Relaxed crystal structures

CdSnBr6 (R-3), relaxed in r2SCAN:
{"group": "R-3", "cell": {"a": 6.731, "c": 18.408}, "sites": [["Cd", "3a", 0, 0, 0], ["Sn", "3b", 0, 0, 0.5], ["Br", "18f", 0.3411, 0.348, 0.0851]]}
